Relaxed structures from a DFT study of interstitial N at the prismatic ⟨a⟩ edge dislocation in Co (P63/mmc)

They can include metastable forms and reference structures, such as a clean host or a free molecule. Learned potentials proposed many of the starting structures, and made any amorphous part.

The defect in the dipole's cell (Co648N, net moment 1071.4 μB), relaxed in RPBE with the first 424 atoms held:
649
Lattice="34.2018 0 0 1.196 26.1624 0 0 0 8.156" pbc="T T T"
Co 30.947 1.248 0.001
Co 17.907 1.325 0.001
Co 15.282 1.448 0.001
Co 33.582 1.363 0.001
Co 2.027 1.491 0.001
Co 4.681 1.609 0.001
Co 12.645 1.569 0.001
Co 7.336 1.68 0.001
Co 10.004 1.654 0.001
Co 21.863 3.33 0.001
Co 27.003 3.29 0.001
Co 29.584 3.343 0.001
Co 19.279 3.416 0.001
Co 32.184 3.433 0.001
Co 0.604 3.548 0.001
Co 16.681 3.523 0.001
Co 14.055 3.643 0.001
Co 3.256 3.677 0.001
Co 5.948 3.788 0.001
Co 8.689 3.794 0.001
Co 11.393 3.764 0.001
Co 20.625 5.539 0.001
Co 23.17 5.476 0.001
Co 25.712 5.454 0
Co 28.258 5.478 0
Co 30.814 5.542 0
Co 18.069 5.632 0.001
Co 33.387 5.639 0
Co 15.489 5.74 0.001
Co 1.791 5.756 0
Co 4.462 5.893 0
Co 12.86 5.859 0.001
Co 7.307 5.96 0.001
Co 10.089 5.976 0.001
Co 24.451 7.643 0
Co 26.961 7.641 0
Co 21.945 7.691 0.001
Co 29.471 7.686 0
Co 19.448 7.778 0.001
Co 31.973 7.774 0
Co 16.964 7.889 0.001
Co 34.456 7.896 0.001
Co 14.511 8.026 0.001
Co 2.693 8.055 0.001
Co 12.108 8.194 0.001
Co 5.075 8.252 0.001
Co 7.418 8.374 0.002
Co 9.756 8.363 0.001
Co 20.755 9.941 0.001
Co 30.647 9.928 0
Co 33.101 10.05 0.001
Co 18.301 10.056 0.001
Co 1.332 10.203 0.001
Co 15.864 10.191 0.001
Co 13.442 10.341 0.001
Co 3.75 10.373 0.001
Co 6.172 10.517 0.001
Co 11.025 10.488 0.001
Co 8.597 10.565 0.001
Co 17.148 12.363 0.001
Co 34.24 12.359 0.001
Co 2.466 12.515 0.001
Co 14.72 12.501 0.001
Co 4.905 12.645 0.001
Co 12.286 12.629 0.001
Co 7.365 12.718 0.001
Co 9.833 12.71 0.001
Co 1.202 14.665 0.001
Co 15.973 14.668 0.001
Co 3.648 14.791 0.001
Co 13.531 14.785 0.001
Co 6.114 14.875 0.001
Co 8.594 14.902 0.001
Co 11.071 14.87 0.001
Co 2.369 16.935 0.001
Co 14.794 16.94 0.001
Co 4.845 17.024 0.001
Co 12.322 17.026 0.001
Co 7.337 17.072 0.001
Co 9.833 17.072 0.001
Co 3.535 19.158 0.001
Co 6.054 19.223 0.001
Co 8.577 19.248 0.001
Co 11.097 19.229 0.001
Co 13.61 19.169 0.001
Co 2.163 21.256 0.001
Co 4.732 21.344 0.001
Co 14.95 21.284 0.001
Co 7.291 21.399 0.001
Co 9.845 21.406 0.001
Co 12.396 21.365 0.001
Co 34.966 23.315 0.001
Co 3.377 23.429 0.001
Co 16.319 23.366 0.001
Co 5.975 23.517 0.001
Co 11.141 23.542 0.001
Co 13.726 23.47 0.001
Co 8.561 23.56 0.001
Co 1.986 25.481 0.001
Co 15.089 25.548 0.001
Co 4.62 25.599 0.001
Co 12.473 25.646 0.001
Co 7.243 25.683 0.001
Co 9.857 25.705 0.001
Co 16.566 0.744 2.04
Co 32.291 0.679 2.04
Co 0.731 0.806 2.04
Co 3.376 0.924 2.04
Co 13.939 0.867 2.04
Co 6.025 1.021 2.04
Co 8.662 1.047 2.04
Co 11.309 0.97 2.04
Co 28.304 2.644 2.04
Co 20.552 2.698 2.04
Co 30.901 2.732 2.04
Co 17.96 2.802 2.04
Co 33.513 2.845 2.04
Co 15.352 2.922 2.04
Co 1.942 2.969 2.04
Co 12.724 3.042 2.04
Co 4.597 3.087 2.04
Co 10.064 3.137 2.04
Co 7.308 3.195 2.04
Co 21.884 4.802 2.04
Co 24.435 4.759 2.039
Co 26.988 4.764 2.04
Co 29.547 4.817 2.04
Co 19.329 4.884 2.04
Co 32.116 4.905 2.04
Co 0.498 5.011 2.04
Co 16.766 4.986 2.04
Co 3.113 5.12 2.04
Co 14.178 5.092 2.04
Co 5.794 5.2 2.04
Co 8.76 5.176 2.04
Co 11.54 5.184 2.04
Co 23.183 6.936 2.039
Co 25.704 6.915 2.039
Co 28.227 6.94 2.039
Co 20.671 6.998 2.04
Co 30.746 7.003 2.039
Co 18.172 7.089 2.04
Co 33.251 7.098 2.04
Co 1.523 7.213 2.04
Co 15.695 7.195 2.04
Co 3.937 7.349 2.04
Co 13.263 7.314 2.04
Co 10.896 7.438 2.04
Co 6.281 7.463 2.041
Co 8.582 7.479 2.041
Co 21.96 9.141 2.04
Co 24.448 9.093 2.039
Co 26.944 9.091 2.039
Co 29.437 9.137 2.039
Co 19.489 9.227 2.04
Co 31.914 9.225 2.04
Co 17.037 9.339 2.04
Co 34.367 9.346 2.04
Co 2.593 9.495 2.04
Co 14.605 9.47 2.04
Co 12.192 9.616 2.04
Co 5.001 9.655 2.04
Co 9.791 9.741 2.04
Co 7.399 9.761 2.041
Co 18.31 11.501 2.04
Co 33.081 11.494 2.04
Co 1.31 11.644 2.04
Co 15.879 11.634 2.04
Co 3.734 11.798 2.04
Co 13.454 11.774 2.04
Co 6.161 11.919 2.04
Co 11.028 11.897 2.04
Co 8.596 11.958 2.04
Co 17.136 13.806 2.04
Co 34.246 13.8 2.04
Co 14.705 13.942 2.04
Co 2.472 13.952 2.04
Co 4.911 14.076 2.04
Co 7.362 14.142 2.04
Co 9.819 14.136 2.04
Co 12.267 14.062 2.04
Co 1.183 16.109 2.04
Co 15.982 16.112 2.04
Co 3.635 16.233 2.04
Co 13.528 16.227 2.04
Co 6.105 16.314 2.04
Co 8.584 16.34 2.04
Co 11.061 16.309 2.04
Co 2.308 18.386 2.04
Co 14.834 18.39 2.04
Co 4.811 18.475 2.04
Co 7.321 18.523 2.04
Co 9.83 18.522 2.04
Co 12.336 18.475 2.04
Co 3.465 20.619 2.04
Co 13.654 20.628 2.04
Co 6.022 20.685 2.04
Co 8.568 20.71 2.04
Co 11.11 20.689 2.04
Co 2.094 22.727 2.04
Co 4.695 22.818 2.04
Co 12.416 22.836 2.04
Co 14.999 22.752 2.04
Co 7.276 22.873 2.04
Co 9.846 22.879 2.04
Co 16.37 24.843 2.04
Co 34.897 24.797 2.04
Co 3.33 24.912 2.04
Co 5.953 25.005 2.04
Co 8.555 25.049 2.04
Co 11.148 25.03 2.04
Co 13.756 24.95 2.04
Co 30.947 1.248 4.079
Co 17.907 1.325 4.079
Co 15.282 1.448 4.079
Co 33.582 1.363 4.079
Co 2.027 1.491 4.079
Co 4.681 1.609 4.079
Co 12.645 1.569 4.079
Co 7.336 1.68 4.079
Co 10.004 1.654 4.079
Co 21.863 3.33 4.079
Co 27.003 3.29 4.079
Co 29.584 3.343 4.079
Co 19.279 3.416 4.079
Co 32.184 3.433 4.079
Co 0.604 3.548 4.078
Co 16.681 3.523 4.079
Co 14.055 3.643 4.079
Co 3.256 3.677 4.079
Co 5.948 3.788 4.079
Co 8.689 3.794 4.079
Co 11.393 3.764 4.079
Co 20.625 5.539 4.079
Co 23.17 5.476 4.079
Co 25.712 5.454 4.078
Co 28.258 5.478 4.078
Co 30.814 5.542 4.078
Co 18.069 5.632 4.079
Co 33.387 5.639 4.078
Co 15.489 5.74 4.079
Co 1.791 5.756 4.078
Co 4.462 5.893 4.078
Co 12.86 5.859 4.079
Co 7.307 5.96 4.079
Co 10.089 5.976 4.079
Co 24.451 7.643 4.078
Co 26.961 7.641 4.078
Co 21.945 7.691 4.079
Co 29.471 7.686 4.078
Co 19.448 7.778 4.079
Co 31.973 7.774 4.078
Co 16.964 7.889 4.079
Co 34.456 7.897 4.079
Co 14.511 8.026 4.079
Co 2.693 8.055 4.079
Co 12.108 8.194 4.079
Co 5.075 8.252 4.079
Co 7.418 8.374 4.08
Co 9.756 8.363 4.079
Co 20.755 9.941 4.079
Co 30.647 9.928 4.078
Co 33.101 10.05 4.079
Co 18.301 10.056 4.079
Co 1.332 10.203 4.079
Co 15.864 10.191 4.079
Co 13.442 10.341 4.079
Co 3.75 10.373 4.079
Co 6.172 10.517 4.079
Co 11.025 10.488 4.079
Co 8.597 10.565 4.079
Co 17.148 12.363 4.079
Co 34.24 12.359 4.079
Co 2.466 12.515 4.079
Co 14.72 12.501 4.079
Co 4.905 12.645 4.079
Co 12.286 12.629 4.079
Co 7.365 12.718 4.079
Co 9.833 12.71 4.079
Co 1.202 14.665 4.079
Co 15.973 14.668 4.079
Co 3.648 14.791 4.079
Co 13.531 14.785 4.079
Co 6.114 14.875 4.079
Co 8.594 14.902 4.079
Co 11.071 14.87 4.079
Co 2.369 16.935 4.079
Co 14.794 16.94 4.079
Co 4.845 17.024 4.079
Co 12.322 17.026 4.079
Co 7.337 17.072 4.079
Co 9.833 17.072 4.079
Co 3.535 19.158 4.079
Co 6.054 19.223 4.079
Co 8.577 19.248 4.079
Co 11.097 19.229 4.079
Co 13.61 19.169 4.079
Co 2.163 21.256 4.079
Co 4.732 21.344 4.079
Co 14.95 21.284 4.079
Co 7.291 21.399 4.079
Co 9.845 21.406 4.079
Co 12.396 21.365 4.079
Co 34.966 23.315 4.079
Co 3.377 23.429 4.079
Co 16.319 23.366 4.079
Co 5.975 23.517 4.079
Co 11.141 23.542 4.079
Co 13.726 23.47 4.079
Co 8.561 23.56 4.079
Co 1.986 25.481 4.079
Co 15.089 25.548 4.079
Co 4.62 25.599 4.079
Co 12.473 25.646 4.079
Co 7.243 25.683 4.079
Co 9.857 25.705 4.079
Co 16.566 0.744 6.118
Co 32.291 0.679 6.118
Co 0.731 0.806 6.118
Co 3.376 0.924 6.118
Co 13.939 0.867 6.118
Co 6.025 1.021 6.118
Co 8.662 1.047 6.118
Co 11.309 0.97 6.118
Co 28.304 2.644 6.118
Co 20.552 2.698 6.118
Co 30.901 2.732 6.118
Co 17.96 2.802 6.118
Co 33.513 2.845 6.118
Co 15.352 2.922 6.118
Co 1.942 2.969 6.118
Co 12.724 3.042 6.118
Co 4.597 3.087 6.118
Co 10.064 3.137 6.118
Co 7.308 3.195 6.118
Co 21.884 4.802 6.118
Co 24.435 4.759 6.117
Co 26.988 4.764 6.118
Co 29.547 4.817 6.118
Co 19.329 4.884 6.118
Co 32.116 4.905 6.118
Co 0.498 5.011 6.118
Co 16.766 4.986 6.118
Co 3.113 5.12 6.118
Co 14.178 5.092 6.118
Co 5.794 5.2 6.118
Co 8.76 5.176 6.118
Co 11.54 5.184 6.118
Co 23.183 6.936 6.117
Co 25.704 6.915 6.117
Co 28.227 6.94 6.117
Co 20.671 6.998 6.118
Co 30.746 7.003 6.117
Co 18.172 7.089 6.118
Co 33.251 7.098 6.118
Co 1.523 7.213 6.118
Co 15.695 7.195 6.118
Co 3.937 7.349 6.118
Co 13.263 7.314 6.118
Co 10.896 7.438 6.118
Co 6.281 7.463 6.119
Co 8.582 7.479 6.119
Co 21.96 9.141 6.118
Co 24.448 9.093 6.117
Co 26.944 9.091 6.117
Co 29.437 9.137 6.117
Co 19.489 9.227 6.118
Co 31.914 9.225 6.118
Co 17.037 9.339 6.118
Co 34.367 9.346 6.118
Co 2.593 9.495 6.118
Co 14.605 9.47 6.118
Co 12.192 9.616 6.118
Co 5.001 9.655 6.118
Co 9.791 9.741 6.118
Co 7.399 9.761 6.119
Co 18.31 11.501 6.118
Co 33.081 11.494 6.118
Co 1.31 11.644 6.118
Co 15.879 11.634 6.118
Co 3.734 11.798 6.118
Co 13.454 11.774 6.118
Co 6.161 11.919 6.118
Co 11.028 11.897 6.118
Co 8.596 11.958 6.118
Co 17.136 13.806 6.118
Co 34.246 13.8 6.118
Co 14.705 13.942 6.118
Co 2.472 13.952 6.118
Co 4.911 14.076 6.118
Co 7.362 14.142 6.118
Co 9.819 14.136 6.118
Co 12.267 14.062 6.118
Co 1.183 16.109 6.118
Co 15.982 16.112 6.118
Co 3.635 16.233 6.118
Co 13.528 16.227 6.118
Co 6.105 16.314 6.118
Co 8.584 16.34 6.118
Co 11.061 16.309 6.118
Co 2.308 18.386 6.118
Co 14.834 18.39 6.118
Co 4.811 18.475 6.118
Co 7.321 18.523 6.118
Co 9.83 18.522 6.118
Co 12.336 18.475 6.118
Co 3.465 20.619 6.118
Co 13.654 20.628 6.118
Co 6.022 20.685 6.118
Co 8.568 20.71 6.118
Co 11.11 20.689 6.118
Co 2.094 22.727 6.118
Co 4.695 22.818 6.118
Co 12.416 22.836 6.118
Co 14.999 22.752 6.118
Co 7.276 22.873 6.118
Co 9.846 22.879 6.118
Co 16.37 24.843 6.118
Co 34.897 24.797 6.118
Co 3.33 24.912 6.118
Co 5.953 25.005 6.118
Co 8.555 25.049 6.118
Co 11.148 25.03 6.118
Co 13.756 24.95 6.118
Co 23.132 1.133 0.008
Co 25.723 1.111 0.008
Co 20.522 1.219 0.006
Co 28.324 1.155 0.006
Co 24.434 3.285 0.003
Co 17.245 16.829 0
Co 34.12 16.812 0
Co 30.358 18.81 0.001
Co 32.767 18.946 0.004
Co 18.58 18.974 0.003
Co 1.033 19.062 0.002
Co 16.107 19.08 0.002
Co 22.711 20.992 0.037
Co 31.184 21.043 0.016
Co 20.088 21.079 0.012
Co 17.509 21.184 0.004
Co 33.787 21.15 0.006
Co 26.979 22.938 0.032
Co 24.192 23.041 0.033
Co 21.54 23.136 0.019
Co 29.705 23.091 0.022
Co 32.344 23.197 0.01
Co 18.92 23.25 0.008
Co 25.618 25.107 0.017
Co 28.254 25.135 0.016
Co 22.964 25.202 0.015
Co 30.911 25.245 0.01
Co 20.332 25.307 0.009
Co 17.708 25.427 0.004
Co 33.551 25.358 0.004
Co 25.71 18.687 0.056
Co 25.457 21.003 0.069
Co 28.552 20.974 0.053
Co 21.807 0.516 2.049
Co 24.422 0.451 2.049
Co 27.033 0.474 2.048
Co 19.189 0.621 2.044
Co 29.658 0.564 2.044
Co 23.138 2.62 2.043
Co 25.717 2.601 2.042
Co 23.212 11.294 2.03
Co 25.689 11.261 2.027
Co 28.169 11.286 2.029
Co 20.751 11.38 2.035
Co 30.635 11.368 2.034
Co 26.919 13.441 2.014
Co 21.992 13.531 2.025
Co 24.448 13.45 2.015
Co 29.38 13.511 2.023
Co 31.82 13.642 2.034
Co 19.56 13.664 2.035
Co 25.685 15.595 1.989
Co 28.116 15.633 2.004
Co 23.248 15.661 2.007
Co 20.833 15.822 2.028
Co 30.538 15.781 2.025
Co 18.414 15.976 2.038
Co 32.954 15.954 2.038
Co 26.895 17.749 1.954
Co 24.489 17.754 1.964
Co 29.229 17.897 2.021
Co 22.151 17.963 2.025
Co 19.758 18.139 2.039
Co 31.601 18.101 2.042
Co 17.312 18.278 2.041
Co 34.033 18.261 2.042
Co 18.784 20.426 2.046
Co 32.495 20.4 2.049
Co 16.208 20.536 2.041
Co 35.096 20.52 2.042
Co 17.596 22.645 2.044
Co 33.677 22.611 2.045
Co 18.994 24.722 2.045
Co 32.254 24.67 2.046
Co 24.207 20.167 2.08
Co 26.965 20.191 2.051
Co 21.406 20.3 2.056
Co 29.833 20.254 2.071
Co 25.592 22.349 2.109
Co 22.881 22.396 2.066
Co 28.343 22.374 2.074
Co 20.219 22.523 2.052
Co 31.028 22.48 2.054
Co 24.274 24.5 2.066
Co 26.943 24.47 2.058
Co 21.631 24.598 2.052
Co 29.602 24.556 2.054
Co 25.691 18.57 3.834
Co 25.688 14.201 4.041
Co 24.481 16.397 4.037
Co 26.89 16.39 4.035
Co 23.348 18.711 4.019
Co 28.025 18.704 3.992
Co 23.131 1.131 4.085
Co 25.723 1.111 4.085
Co 20.524 1.215 4.082
Co 28.325 1.157 4.082
Co 24.433 3.284 4.08
Co 25.699 9.823 4.074
Co 28.177 9.848 4.074
Co 23.222 9.856 4.075
Co 24.464 12.025 4.063
Co 26.921 12.018 4.062
Co 22.014 12.1 4.07
Co 29.373 12.084 4.068
Co 19.577 12.224 4.076
Co 31.811 12.206 4.075
Co 28.125 14.237 4.054
Co 23.25 14.257 4.058
Co 20.826 14.389 4.069
Co 30.551 14.36 4.068
Co 18.403 14.533 4.077
Co 32.974 14.514 4.077
Co 22.082 16.542 4.062
Co 29.286 16.501 4.057
Co 19.672 16.696 4.075
Co 31.694 16.663 4.075
Co 17.243 16.829 4.079
Co 34.12 16.812 4.079
Co 30.361 18.81 4.09
Co 20.998 18.851 4.085
Co 32.768 18.946 4.083
Co 18.575 18.974 4.081
Co 1.034 19.062 4.08
Co 16.105 19.08 4.08
Co 22.709 20.981 4.095
Co 28.52 20.972 4.104
Co 31.18 21.044 4.096
Co 20.088 21.079 4.089
Co 33.786 21.15 4.084
Co 17.508 21.184 4.082
Co 24.231 22.99 4.116
Co 26.976 22.961 4.12
Co 21.546 23.129 4.092
Co 29.699 23.087 4.095
Co 32.343 23.196 4.087
Co 18.92 23.25 4.085
Co 25.618 25.107 4.095
Co 28.257 25.141 4.094
Co 22.972 25.186 4.093
Co 30.91 25.243 4.086
Co 20.335 25.303 4.085
Co 17.708 25.427 4.08
Co 33.551 25.358 4.081
Co 25.589 20.938 4.186
N 25.623 19.432 5.511
Co 26.861 17.842 6.046
Co 21.803 0.525 6.124
Co 24.421 0.461 6.127
Co 27.037 0.484 6.126
Co 19.185 0.626 6.121
Co 29.663 0.569 6.122
Co 23.138 2.624 6.12
Co 25.717 2.604 6.12
Co 23.212 11.298 6.108
Co 25.689 11.265 6.105
Co 28.169 11.29 6.107
Co 20.752 11.382 6.114
Co 30.634 11.37 6.113
Co 21.996 13.539 6.104
Co 24.45 13.46 6.093
Co 26.917 13.451 6.092
Co 29.376 13.52 6.101
Co 31.817 13.646 6.112
Co 19.563 13.667 6.113
Co 25.683 15.615 6.068
Co 23.256 15.689 6.087
Co 28.106 15.662 6.082
Co 20.838 15.827 6.108
Co 30.531 15.788 6.104
Co 18.417 15.977 6.116
Co 32.951 15.955 6.116
Co 24.518 17.839 6.058
Co 29.206 17.916 6.093
Co 22.165 17.981 6.106
Co 19.761 18.142 6.118
Co 31.593 18.102 6.12
Co 17.313 18.278 6.119
Co 34.031 18.26 6.12
Co 21.394 20.319 6.134
Co 29.828 20.276 6.138
Co 18.779 20.428 6.123
Co 32.497 20.401 6.126
Co 16.207 20.536 6.12
Co 35.096 20.52 6.121
Co 22.849 22.439 6.144
Co 28.378 22.423 6.148
Co 20.21 22.532 6.129
Co 31.037 22.489 6.133
Co 17.594 22.646 6.122
Co 33.678 22.611 6.123
Co 24.267 24.523 6.133
Co 26.947 24.494 6.142
Co 21.618 24.615 6.129
Co 29.616 24.575 6.13
Co 18.989 24.725 6.123
Co 32.258 24.673 6.124
Co 24.027 20.248 6.171
Co 25.58 22.417 6.175
Co 27.139 20.285 6.254
Co 24.464 12.029 8.139
Co 26.921 12.021 8.138
Co 22.016 12.104 8.147
Co 29.372 12.085 8.145
Co 25.688 14.207 8.122
Co 28.122 14.245 8.127
Co 23.255 14.268 8.13
Co 20.829 14.393 8.147
Co 30.55 14.361 8.145
Co 24.492 16.424 8.088
Co 26.887 16.406 8.082
Co 29.286 16.505 8.135
Co 22.089 16.551 8.14
Co 23.38 18.732 8.132
Co 28.02 18.702 8.121
Co 25.699 9.824 8.151
Co 28.177 9.849 8.151
Co 23.222 9.857 8.152
Co 19.578 12.225 8.154
Co 31.811 12.206 8.153
Co 18.404 14.534 8.154
Co 32.974 14.515 8.154
Co 19.676 16.698 8.153
Co 31.693 16.663 8.154
Co 21.01 18.855 8.155

The defect in the perfect supercell (Co256N, net moment 421.3 μB), relaxed in RPBE with the first 40 atoms held:
257
Lattice="20.1267 0 0 10.0633 17.4302 0 0 0 8.156" pbc="T T T"
Co 8.805 3.631 0
Co 8.805 7.989 0
Co 12.579 10.168 0
Co 25.159 10.168 0
Co 16.353 12.346 0
Co 18.869 12.346 0
Co 21.385 12.346 0
Co 17.611 14.525 0
Co 20.127 14.525 0
Co 18.869 16.704 0
Co 8.805 0.726 2.039
Co 8.805 5.084 2.039
Co 7.548 7.263 2.039
Co 10.063 7.263 2.039
Co 6.29 9.441 2.039
Co 8.805 9.441 2.039
Co 11.321 9.441 2.039
Co 15.095 11.62 2.039
Co 22.643 11.62 2.039
Co 18.869 13.799 2.039
Co 8.805 3.631 4.078
Co 8.805 7.989 4.078
Co 12.579 10.168 4.078
Co 25.159 10.168 4.078
Co 16.353 12.346 4.078
Co 18.869 12.346 4.078
Co 21.385 12.346 4.078
Co 17.611 14.525 4.078
Co 20.127 14.525 4.078
Co 18.869 16.704 4.078
Co 8.805 0.726 6.117
Co 8.805 5.084 6.117
Co 7.548 7.263 6.117
Co 10.063 7.263 6.117
Co 6.29 9.441 6.117
Co 8.805 9.441 6.117
Co 11.321 9.441 6.117
Co 15.095 11.62 6.117
Co 22.643 11.62 6.117
Co 18.869 13.799 6.117
Co 5.04 1.454 0
Co 7.551 1.453 0
Co 10.063 1.454 0
Co 12.574 1.454 -0.001
Co 15.084 1.454 -0.001
Co 3.784 3.636 -0.001
Co 6.295 3.635 0
Co 11.318 3.635 0
Co 13.83 3.635 -0.001
Co 5.038 5.814 -0.001
Co 7.551 5.812 -0.001
Co 10.064 5.812 0
Co 12.577 5.814 0
Co 15.091 5.817 -0.001
Co 17.607 5.82 -0.001
Co 22.651 5.817 -0.001
Co 6.293 7.991 -0.001
Co 11.321 7.99 0
Co 13.835 7.993 0
Co 16.351 7.995 -0.001
Co 18.871 7.994 0.001
Co 21.39 7.995 0
Co 23.906 7.992 0
Co 7.55 10.167 0
Co 10.065 10.167 0
Co 15.095 10.17 0
Co 17.612 10.17 0
Co 20.129 10.17 0
Co 22.645 10.17 0
Co 8.808 12.343 0
Co 11.324 12.343 0
Co 13.839 12.345 0
Co 23.902 12.346 0
Co 26.418 12.342 0
Co 10.067 14.518 -0.001
Co 12.583 14.521 -0.001
Co 15.098 14.524 0
Co 22.642 14.524 0
Co 25.157 14.52 -0.001
Co 27.674 14.517 -0.001
Co 11.328 16.695 -0.001
Co 13.842 16.703 0.001
Co 16.356 16.704 0
Co 21.383 16.704 0
Co 23.898 16.703 0.001
Co 1.302 0.701 2.024
Co 3.788 0.722 2.039
Co 6.295 0.723 2.039
Co 11.312 0.722 2.039
Co 13.819 0.721 2.039
Co 16.305 0.699 2.025
Co 18.865 0.651 1.997
Co 2.534 2.909 2.038
Co 5.042 2.904 2.039
Co 7.548 2.904 2.038
Co 10.059 2.904 2.039
Co 12.566 2.903 2.039
Co 15.075 2.907 2.038
Co 17.544 2.94 1.997
Co 20.193 2.943 1.996
Co 3.779 5.087 2.039
Co 6.292 5.085 2.038
Co 11.317 5.084 2.039
Co 13.83 5.085 2.039
Co 16.339 5.095 2.038
Co 18.868 5.135 2.024
Co 21.397 5.097 2.038
Co 5.034 7.264 2.038
Co 12.575 7.264 2.039
Co 15.088 7.271 2.039
Co 17.604 7.276 2.039
Co 20.131 7.277 2.039
Co 22.646 7.272 2.039
Co 13.835 9.443 2.039
Co 16.35 9.447 2.038
Co 18.867 9.447 2.039
Co 21.385 9.448 2.039
Co 23.9 9.443 2.038
Co 7.546 11.616 2.039
Co 10.062 11.616 2.039
Co 12.579 11.617 2.039
Co 17.61 11.622 2.039
Co 20.125 11.621 2.039
Co 25.155 11.617 2.039
Co 8.803 13.792 2.038
Co 11.325 13.789 2.039
Co 13.841 13.793 2.038
Co 16.354 13.797 2.039
Co 21.38 13.796 2.039
Co 23.893 13.793 2.039
Co 26.408 13.789 2.039
Co 10.067 15.96 2.038
Co 12.588 15.965 2.039
Co 15.098 15.973 2.039
Co 17.611 15.975 2.039
Co 20.122 15.975 2.039
Co 22.634 15.973 2.039
Co 25.145 15.964 2.039
Co 27.666 15.959 2.037
N 18.869 2.178 3.058
Co 15.077 1.448 4.079
Co 17.544 1.414 4.121
Co 20.194 1.418 4.12
Co 2.536 1.45 4.079
Co 5.044 1.454 4.078
Co 7.552 1.453 4.078
Co 10.062 1.454 4.079
Co 12.569 1.454 4.078
Co 3.792 3.636 4.078
Co 6.298 3.635 4.078
Co 11.315 3.635 4.078
Co 13.822 3.635 4.078
Co 16.308 3.657 4.092
Co 18.872 3.706 4.119
Co 21.432 3.659 4.091
Co 5.04 5.815 4.078
Co 7.552 5.813 4.078
Co 10.063 5.813 4.078
Co 12.576 5.814 4.078
Co 15.086 5.823 4.078
Co 17.608 5.828 4.079
Co 20.135 5.829 4.079
Co 22.656 5.823 4.078
Co 6.294 7.992 4.078
Co 11.32 7.991 4.078
Co 13.833 7.995 4.079
Co 16.349 7.999 4.078
Co 18.871 7.995 4.078
Co 21.393 7.999 4.078
Co 23.908 7.995 4.078
Co 7.55 10.166 4.078
Co 10.065 10.166 4.078
Co 15.095 10.17 4.078
Co 17.612 10.171 4.078
Co 20.129 10.171 4.078
Co 22.646 10.171 4.078
Co 8.808 12.341 4.078
Co 11.324 12.34 4.079
Co 13.839 12.345 4.078
Co 23.901 12.345 4.079
Co 26.417 12.34 4.078
Co 10.07 14.511 4.078
Co 12.586 14.517 4.078
Co 15.099 14.524 4.078
Co 22.641 14.523 4.079
Co 25.155 14.516 4.078
Co 27.67 14.511 4.078
Co 11.335 16.692 4.079
Co 13.844 16.702 4.078
Co 16.357 16.704 4.078
Co 21.382 16.703 4.079
Co 23.895 16.701 4.078
Co 26.404 16.69 4.079
Co 28.932 16.653 4.093
Co 1.273 0.716 6.126
Co 3.781 0.723 6.118
Co 6.293 0.723 6.117
Co 11.315 0.723 6.117
Co 13.826 0.722 6.117
Co 16.333 0.715 6.126
Co 18.867 0.708 6.129
Co 2.526 2.904 6.118
Co 5.037 2.903 6.117
Co 7.547 2.904 6.117
Co 10.06 2.904 6.117
Co 12.571 2.903 6.117
Co 15.081 2.903 6.118
Co 17.594 2.912 6.13
Co 20.141 2.913 6.131
Co 3.776 5.085 6.116
Co 6.291 5.084 6.117
Co 11.318 5.084 6.117
Co 13.832 5.084 6.116
Co 16.346 5.093 6.118
Co 18.867 5.103 6.126
Co 21.389 5.094 6.118
Co 5.032 7.264 6.117
Co 12.576 7.263 6.117
Co 15.091 7.267 6.118
Co 17.607 7.27 6.117
Co 20.127 7.271 6.118
Co 22.644 7.268 6.118
Co 13.835 9.442 6.117
Co 16.35 9.445 6.117
Co 18.867 9.445 6.117
Co 21.384 9.446 6.117
Co 23.9 9.442 6.117
Co 7.546 11.617 6.117
Co 10.063 11.617 6.117
Co 12.579 11.618 6.117
Co 17.61 11.621 6.117
Co 20.125 11.621 6.117
Co 25.156 11.618 6.117
Co 8.804 13.794 6.116
Co 11.323 13.793 6.118
Co 13.839 13.795 6.117
Co 16.353 13.797 6.117
Co 21.381 13.796 6.117
Co 23.895 13.796 6.117
Co 26.411 13.793 6.117
Co 10.068 15.967 6.117
Co 12.583 15.971 6.117
Co 15.097 15.974 6.117
Co 17.61 15.975 6.117
Co 20.123 15.975 6.117
Co 22.636 15.974 6.118
Co 25.149 15.971 6.117
Co 27.665 15.967 6.118
Co 17.596 1.444 8.141
Co 20.143 1.445 8.143
Co 16.338 3.642 8.147
Co 18.87 3.649 8.144
Co 21.404 3.643 8.146
Co 28.934 16.686 8.147
Co 2.529 1.455 8.155
Co 20.135 5.821 8.155
Co 26.412 16.694 8.155
